Relaxed surfaces of Sn2Ag5In5S12O48 (P2/m)

Miller indices refer to the conventional cell with roughly a = 8.4 Å, b = 16.2 Å, c = 7.7 Å, beta = 91.0°. A slab's termination, or an adsorbate's site, needn't be the most stable one. Unless it was free, the lattice is the bulk crystal's, which may come from another functional.

A (001) slab (10 Ag, 10 In, 96 O, 24 S and 4 Sn atoms), relaxed in r2SCAN with the first 54 atoms held:
144
Lattice="8.2756 0 0 0 16.0663 0 0 0 29.4152" pbc="T T F"
O 4.528 1.208 12.522
O 0.319 1.452 12.525
O 0.44 3.878 12.511
O 0.44 12.188 12.511
O 0.319 14.615 12.525
O 4.528 14.858 12.522
S 5.397 0 12.591
S 1.264 2.651 12.62
O 4.52 4.054 12.554
O 0.202 6.809 12.581
S 1.093 8.033 12.641
O 0.202 9.258 12.581
O 4.52 12.013 12.554
S 1.264 13.415 12.62
S 5.477 5.225 12.724
S 5.477 10.841 12.724
O 4.661 6.449 12.82
O 4.661 9.617 12.82
O 6.133 0 13.849
O 1.934 2.553 13.894
O 6.265 4.995 13.915
O 1.821 8.033 13.89
O 6.265 11.072 13.915
O 1.934 13.514 13.894
Sn 0.159 0 14.708
Ag 4.297 2.821 14.708
Ag 0.159 5.502 14.708
Ag 4.297 8.033 14.708
Ag 0.159 10.565 14.708
Ag 4.297 13.245 14.708
O 6.659 2.553 15.521
O 2.329 4.995 15.5
O 6.772 8.033 15.526
O 2.329 11.072 15.5
O 6.659 13.514 15.521
O 2.46 0 15.566
O 3.932 6.449 16.595
O 3.932 9.617 16.595
S 3.116 5.225 16.691
S 3.116 10.841 16.691
S 3.196 0 16.825
S 7.329 2.651 16.796
O 0.116 6.809 16.834
S 7.5 8.033 16.774
O 0.116 9.258 16.834
S 7.329 13.415 16.796
O 4.065 1.208 16.893
O 8.274 1.452 16.891
O 8.154 3.878 16.905
O 4.073 4.054 16.861
O 4.073 12.013 16.861
O 8.154 12.188 16.905
O 8.274 14.615 16.891
O 4.065 14.858 16.893
Ag 0.71 5.959 7.269
O 8.034 7.954 7.419
Sn 0.073 16.04 7.584
O 6.613 2.604 7.877
O 6.596 13.472 7.907
O 2.226 4.61 8.009
Ag 2.156 8.336 7.953
O 2.147 10.834 8.105
O 2.157 16.048 8.137
S 7.48 8.067 8.812
O 6.059 8.264 8.819
O 3.427 6.543 8.886
S 7.178 2.653 9.19
S 2.926 5.183 9.175
S 7.175 13.406 9.211
O 8.096 1.364 9.303
S 2.923 10.849 9.326
O 8.087 14.71 9.321
S 2.98 0.039 9.387
O 3.761 1.287 9.365
O 8.055 3.808 9.424
O 3.749 9.608 9.393
O 3.839 12.025 9.382
O 8.076 12.272 9.438
O 3.876 14.945 9.421
O 4.071 4.298 9.518
O 7.872 6.785 9.492
O 8.223 9.183 9.468
O 6.254 2.515 10.326
O 2.056 5.247 10.385
O 6.259 13.525 10.357
O 2.106 0.019 10.573
O 2.095 10.884 10.57
In 4.204 13.387 10.949
In 0.045 -0.001 11.024
In 4.214 2.717 10.951
In 0.042 5.365 11.004
Sn 4.299 8.06 10.976
In 0.046 10.697 10.972
O 6.263 0 11.382
O 2.142 2.589 11.431
O 6.266 5.281 11.449
O 1.977 8.03 11.442
O 6.262 10.762 11.443
O 2.141 13.508 11.434
O 2.311 5.299 17.943
O 2.322 10.784 17.949
O 6.434 2.553 17.962
O 6.653 8.044 17.972
O 6.431 13.476 17.966
O 2.302 16.054 17.995
In 4.344 13.4 18.421
In 4.375 2.719 18.464
In 0.289 5.375 18.5
In 0.282 10.666 18.474
In 0.273 0.007 18.594
Sn 4.295 7.996 18.832
O 2.339 2.556 18.925
O 2.298 13.39 18.901
O 6.546 5.116 18.999
O 6.527 10.785 19.14
O 6.499 16.037 19.09
O 4.4 4.443 19.738
O 4.394 15.119 19.734
O 0.949 9.18 19.843
O 0.496 1.53 20.044
O 0.306 6.855 20.003
O 0.599 12.122 20.03
O 0.528 14.533 20.036
S 5.465 0.022 20.141
O 4.861 1.395 20.125
S 1.469 2.663 20.131
O 0.719 3.932 20.052
O 4.739 12.12 20.07
S 1.434 13.351 20.11
S 5.632 5.217 20.165
S 5.614 10.914 20.302
O 5.253 6.627 20.366
O 2.6 7.505 20.436
O 4.784 9.713 20.396
S 1.201 7.898 20.571
O 2.208 2.569 21.38
O 6.138 4.612 21.389
O 2.179 13.364 21.357
O 5.908 15.75 21.479
O 6.306 11.192 21.574
Ag 4.331 3.166 21.932
Ag 4.39 13.805 21.881
O 0.854 8.095 21.991
Ag 7.681 9.654 22.131

A (001) slab (10 Ag, 10 In, 96 O, 24 S and 4 Sn atoms), relaxed in r2SCAN with the first 54 atoms held:
144
Lattice="8.2756 0 0 0 16.0663 0 0 0 28.623" pbc="T T F"
O 4.528 1.208 12.522
O 0.319 1.452 12.525
O 0.44 3.878 12.511
O 0.44 12.188 12.511
O 0.319 14.615 12.525
O 4.528 14.858 12.522
S 5.397 0 12.591
S 1.264 2.651 12.62
O 4.52 4.054 12.554
O 0.202 6.809 12.581
S 1.093 8.033 12.641
O 0.202 9.258 12.581
O 4.52 12.013 12.554
S 1.264 13.415 12.62
S 5.477 5.225 12.724
S 5.477 10.841 12.724
O 4.661 6.449 12.82
O 4.661 9.617 12.82
O 6.133 0 13.849
O 1.934 2.553 13.894
O 6.265 4.995 13.915
O 1.821 8.033 13.89
O 6.265 11.072 13.915
O 1.934 13.514 13.894
Sn 0.159 0 14.708
Ag 4.297 2.821 14.708
Ag 0.159 5.502 14.708
Ag 4.297 8.033 14.708
Ag 0.159 10.565 14.708
Ag 4.297 13.245 14.708
O 6.659 2.553 15.521
O 2.329 4.995 15.5
O 6.772 8.033 15.526
O 2.329 11.072 15.5
O 6.659 13.514 15.521
O 2.46 0 15.566
O 3.932 6.449 16.595
O 3.932 9.617 16.595
S 3.116 5.225 16.691
S 3.116 10.841 16.691
S 3.196 0 16.825
S 7.329 2.651 16.796
O 0.116 6.809 16.834
S 7.5 8.033 16.774
O 0.116 9.258 16.834
S 7.329 13.415 16.796
O 4.065 1.208 16.893
O 8.274 1.452 16.891
O 8.154 3.878 16.905
O 4.073 4.054 16.861
O 4.073 12.013 16.861
O 8.154 12.188 16.905
O 8.274 14.615 16.891
O 4.065 14.858 16.893
Ag 2.307 6.737 6.502
Ag 2.307 9.329 6.502
Ag 4.572 8.033 7.121
Ag 4.181 2.921 7.357
Ag 4.181 13.145 7.357
Sn 0.006 0 7.566
O 6.535 2.562 7.888
O 2.389 4.769 7.898
O 2.389 11.297 7.898
O 6.535 13.505 7.888
O 2.14 0 8.028
O 6.702 8.033 7.956
O 3.749 6.402 9.096
O 3.749 9.664 9.096
S 7.151 2.641 9.205
S 3.023 5.143 9.178
S 7.397 8.033 9.237
S 3.023 10.923 9.178
S 7.151 13.426 9.205
S 2.956 0 9.293
O 3.8 1.213 9.296
O 8.074 1.352 9.275
O 8.269 6.807 9.315
O 8.269 9.259 9.315
O 8.074 14.714 9.275
O 3.8 14.853 9.296
O 8.017 3.794 9.389
O 8.017 12.273 9.389
O 4.045 4.043 9.454
O 4.045 12.024 9.454
O 6.236 2.482 10.331
O 2.095 5.14 10.329
O 2.095 10.927 10.329
O 6.236 13.585 10.331
O 6.524 8.033 10.415
O 2.089 0 10.472
In 4.197 2.674 11.038
In 0.06 5.434 10.963
In 0.06 10.632 10.963
In 4.197 13.392 11.038
In 0.038 0 11.057
Sn 4.246 8.033 11.066
O 6.246 0 11.362
O 2.13 2.556 11.411
O 6.267 5.26 11.442
O 1.912 8.033 11.415
O 6.267 10.806 11.442
O 2.13 13.511 11.411
O 6.42 2.598 17.941
O 2.31 5.32 17.908
O 6.506 8.033 17.91
O 2.31 10.746 17.908
O 6.42 13.468 17.941
O 2.295 0 17.984
Sn 4.381 8.033 18.249
In 0.273 5.308 18.545
O 2.391 8.033 18.508
In 0.273 10.758 18.545
In 0.246 0 18.643
In 4.35 2.662 18.578
O 6.457 5.359 18.594
O 6.457 10.707 18.594
In 4.35 13.404 18.578
O 6.44 0 18.818
O 2.27 2.701 18.813
O 2.27 13.366 18.813
O 4.57 6.518 19.51
O 4.57 9.549 19.51
S 5.618 5.441 19.84
S 5.618 10.625 19.84
O 4.821 4.198 19.94
O 0.764 6.849 19.851
S 1.653 8.033 19.893
O 0.764 9.218 19.851
O 4.821 11.869 19.94
O 4.711 1.19 20.002
O 0.525 3.853 20.002
O 0.525 12.213 20.002
O 4.711 14.876 20.002
S 5.61 0 20.083
O 0.612 1.477 20.062
S 1.471 2.696 20.098
S 1.471 13.37 20.098
O 0.612 14.589 20.062
O 6.344 5.764 21.008
O 2.563 8.033 20.974
O 6.344 10.302 21.008
O 6.395 0 21.271
O 2.283 2.756 21.265
O 2.283 13.31 21.265

A (10-1) slab (10 Ag, 10 In, 96 O, 24 S and 4 Sn atoms), relaxed in r2SCAN with the first 50 atoms held:
144
Lattice="11.2917 0 0 0 16.0663 0 0 0 24.8862" pbc="T T F"
O 2.147 4.995 10.234
O 2.147 11.072 10.234
S 3.676 0 10.647
S 3.527 5.225 10.6
S 3.527 10.841 10.6
Sn 0 0 11.085
In 5.646 2.693 11.085
Ag 0 5.502 11.085
Sn 5.646 8.033 11.085
Ag 0 10.565 11.085
In 5.646 13.374 11.085
S 7.616 0 11.523
S 7.764 5.225 11.57
S 7.764 10.841 11.57
O 9.144 4.995 11.936
O 9.144 11.072 11.936
O 9.002 0 11.974
O 3.806 0 12.122
O 6.921 1.208 12.05
O 6.937 4.054 12.079
O 3.764 5.273 12.076
O 3.764 10.793 12.076
O 6.937 12.013 12.079
O 6.921 14.858 12.05
O 7.218 6.449 12.184
O 7.218 9.617 12.184
O 1.381 6.809 12.702
O 1.381 9.258 12.702
O 1.332 1.452 12.822
O 4.423 2.579 12.824
O 10.594 8.033 12.802
O 4.423 13.487 12.824
O 1.332 14.615 12.822
O 10.506 2.553 12.873
O 1.251 3.878 12.913
O 1.251 12.188 12.913
O 10.506 13.514 12.873
O 4.229 8.033 12.973
S 0.676 8.033 13.25
S 0.563 2.651 13.38
S 0.563 13.415 13.38
In 2.555 0 13.836
Ag 8.201 2.821 13.836
In 2.555 5.405 13.836
Ag 8.201 8.033 13.836
In 2.555 10.662 13.836
Ag 8.201 13.245 13.836
S 4.547 2.651 14.293
S 4.547 13.415 14.293
S 4.434 8.033 14.423
O 10.546 2.375 7.027
O 10.546 13.691 7.027
O 10.718 8.033 7.104
O 7.673 6.816 7.25
O 7.673 9.25 7.25
O 7.469 1.479 7.37
O 7.498 3.895 7.433
O 7.498 12.171 7.433
O 7.469 14.587 7.37
O 5.387 2.703 7.531
O 5.59 8.033 7.537
O 5.387 13.363 7.531
S 6.776 2.689 7.932
S 7.003 8.033 7.853
S 6.776 13.377 7.932
In 8.632 0 8.321
S 10.75 2.56 8.434
Ag 3.077 2.725 8.438
In 8.721 5.383 8.382
Ag 3.133 8.033 8.411
In 8.721 10.683 8.382
Ag 3.077 13.342 8.438
S 10.75 13.506 8.434
S 10.838 8.033 8.532
O 0.839 2.49 8.92
O 10.151 3.86 8.935
O 10.151 12.206 8.935
O 0.839 13.576 8.92
O 10.144 6.798 9.134
O 0.906 8.033 9.079
O 10.144 9.269 9.134
O 10.016 1.411 9.198
O 10.016 14.655 9.198
O 7.285 8.033 9.302
O 6.943 2.637 9.417
O 6.943 13.429 9.417
O 4.074 6.447 9.986
O 4.074 9.62 9.986
O 7.463 0 10.059
O 4.369 1.207 10.121
O 4.351 4.057 10.095
O 7.531 5.288 10.102
O 7.531 10.778 10.102
O 4.351 12.009 10.095
O 4.369 14.859 10.121
O 2.29 0 10.195
O 4.032 3.958 14.745
O 0.827 8.033 14.726
O 4.032 12.108 14.745
O 3.676 1.548 14.838
O 5.897 2.388 14.809
O 0.707 2.561 14.838
O 0.707 13.505 14.838
O 5.897 13.678 14.809
O 3.676 14.518 14.838
O 7.69 0 14.86
O 5.808 8.033 14.875
O 3.73 6.812 14.973
O 3.73 9.254 14.973
O 9.327 6.324 15.304
O 9.327 9.742 15.304
O 1.209 0 15.508
O 1.357 5.151 15.528
O 1.357 10.915 15.528
O 9.383 3.914 15.696
O 9.383 12.152 15.696
O 9.475 1.214 15.935
O 7.308 5.093 15.851
O 7.308 10.973 15.851
O 9.475 14.853 15.935
Sn 5.806 0 16.022
S 8.663 0 16.02
S 8.735 5.269 16.162
S 8.735 10.797 16.162
Ag 5.202 5.445 16.508
Ag 5.202 10.622 16.508
In 10.897 2.802 16.583
In 10.897 13.264 16.583
Sn 10.805 8.033 16.667
S 1.326 0 17.001
S 1.628 5.264 17.009
S 1.628 10.802 17.009
O 7.789 0 17.226
O 3.024 5.062 17.338
O 3.024 11.005 17.338
O 2.683 0 17.453
O 0.576 1.199 17.524
O 1.122 6.562 17.47
O 1.122 9.505 17.47
O 0.576 14.867 17.524
O 0.796 4.164 17.628
O 9.053 5.448 17.559
O 9.053 10.618 17.559
O 0.796 11.903 17.628

A (011) slab (10 Ag, 10 In, 96 O, 24 S and 4 Sn atoms), relaxed in r2SCAN with the first 71 atoms held:
144
Lattice="8.2756 0 0 -0.1588 17.7339 0 0 0 29.744" pbc="T T F"
S 3.116 0.716 11.553
O 6.287 15.508 11.597
O 6.772 3.753 11.686
O 0.319 10.986 11.753
O 4.528 11.208 11.854
O 3.932 1.865 11.984
Ag 0.159 6.393 12.016
In 4.217 15.406 12.085
O 0.116 2.09 12.353
S 5.397 12.273 12.428
O 1.934 9.409 12.528
O 2.148 15.097 12.476
O 2.312 0.226 12.714
S 7.5 3.225 12.817
O 2.329 6.517 12.949
O 4.528 13.397 12.877
O 0.319 13.617 12.982
In 0.238 0.129 13.233
Ag 4.297 8.821 13.151
O 3.932 4.735 13.325
O 0.116 4.309 13.389
O 6.133 11.741 13.568
S 1.264 14.663 13.576
O 6.281 17.527 13.64
O 6.689 2.708 13.922
S 3.116 5.804 13.93
O 6.659 8.72 14.002
O 0.44 15.821 13.997
O 4.52 15.961 14.111
Sn 4.376 2.51 14.346
Sn 0.159 11.377 14.346
O 4.073 6.793 14.58
O 8.154 6.933 14.694
O 1.934 14.034 14.69
O 2.063 2.312 14.769
S 5.477 16.95 14.761
O 2.312 5.227 15.051
S 7.329 8.091 15.115
O 2.46 11.014 15.124
O 0.361 0.712 15.302
O 4.82 0.285 15.366
In 0.238 4.892 15.458
Ag 4.297 13.933 15.54
O -0.002 9.138 15.709
O 6.265 16.238 15.742
O 4.065 9.358 15.814
S 1.252 1.796 15.874
O 6.44 4.795 15.977
O 6.446 7.657 16.215
O 6.659 13.346 16.163
O 0.361 2.931 16.338
S 3.196 10.481 16.264
In 4.376 7.349 16.606
O 4.82 3.155 16.707
Ag 0.159 16.362 16.675
O 4.065 11.546 16.837
O -0.002 11.768 16.938
O 1.98 1.267 17.005
S 5.636 4.305 17.139
O 2.306 7.246 17.094
O 2.329 15.567 17.178
O 2.312 9.978 17.34
S 7.329 12.895 17.36
O 4.679 5.438 17.48
O 0.598 5.615 17.515
Ag 4.455 0.921 17.746
In 0.238 9.788 17.746
O -0.122 13.961 17.978
O 4.073 14.138 18.012
S 1.423 6.681 18.133
O 6.44 9.598 18.153
O 6.863 11.867 6.873
Sn 0.028 14.562 7.955
O 0.863 6.819 8.134
O -0.08 10.206 8.078
S 7.243 11.355 8.148
O 8.155 4.554 8.166
O 5.948 7.993 8.258
O 2.124 14.206 8.432
O 3.747 8.858 8.605
In 7.886 8.271 8.934
O 3.678 12.429 8.867
O 8.018 12.502 8.879
S 0.403 5.608 8.972
O 6.157 10.963 9.056
S 4.785 7.965 9.215
O 6.502 16.513 9.34
O 4.336 6.626 9.492
S 2.954 13.571 9.493
O 1.515 5.217 9.861
O 7.597 6.274 9.859
In 4.164 10.602 9.851
O 3.909 14.533 10.035
O 8.101 14.907 10.096
O 2.075 10.283 10.241
O 2.281 1.034 10.39
Ag 1.616 3.11 10.385
O 5.202 8.706 10.477
O 2.104 13.034 10.575
S 7.14 16.115 10.558
O 0.317 8.762 10.856
In 0.039 12.974 11.032
Ag 4.947 5.137 11.22
O 8.026 17.098 11.161
O 3.86 17.296 11.179
O 6.253 12.736 11.299
S 1.222 9.843 11.364
O 6.445 3.992 18.289
O 6.915 17.331 18.342
O 6.436 12.346 18.38
S 3.099 15.249 18.375
O 0.494 7.799 18.493
O 4.648 8.071 18.59
O 3.884 16.413 18.848
In 4.363 12.226 18.938
Ag 0.385 2.946 19.01
S 5.552 9.08 19.235
O 2.291 11.98 19.193
O 2.109 6.189 19.297
O 2.634 2.901 19.512
O 2.279 14.768 19.51
O 4.673 10.245 19.639
O 0.406 10.632 19.717
S 7.301 17.471 19.751
Ag 4.12 5.241 19.9
O 4.391 1.283 20.005
O 0.183 16.501 20.027
O 7.912 1.063 20.11
In 0.235 14.438 20.052
S 1.472 11.469 20.332
O 6.211 8.545 20.379
S 3.441 2.368 20.629
O 6.581 14.085 20.649
O 6.197 17.024 20.654
O 4.395 13.154 20.806
O 0.822 12.656 20.978
Sn 4.102 17.156 21.086
O 4.311 3.427 21.164
O 2.228 10.734 21.318
O 2.69 1.658 21.646
S 5.581 13.591 21.669
Ag 4.439 10.791 22.087
O 6.079 12.395 22.353
O 5.162 14.669 22.519
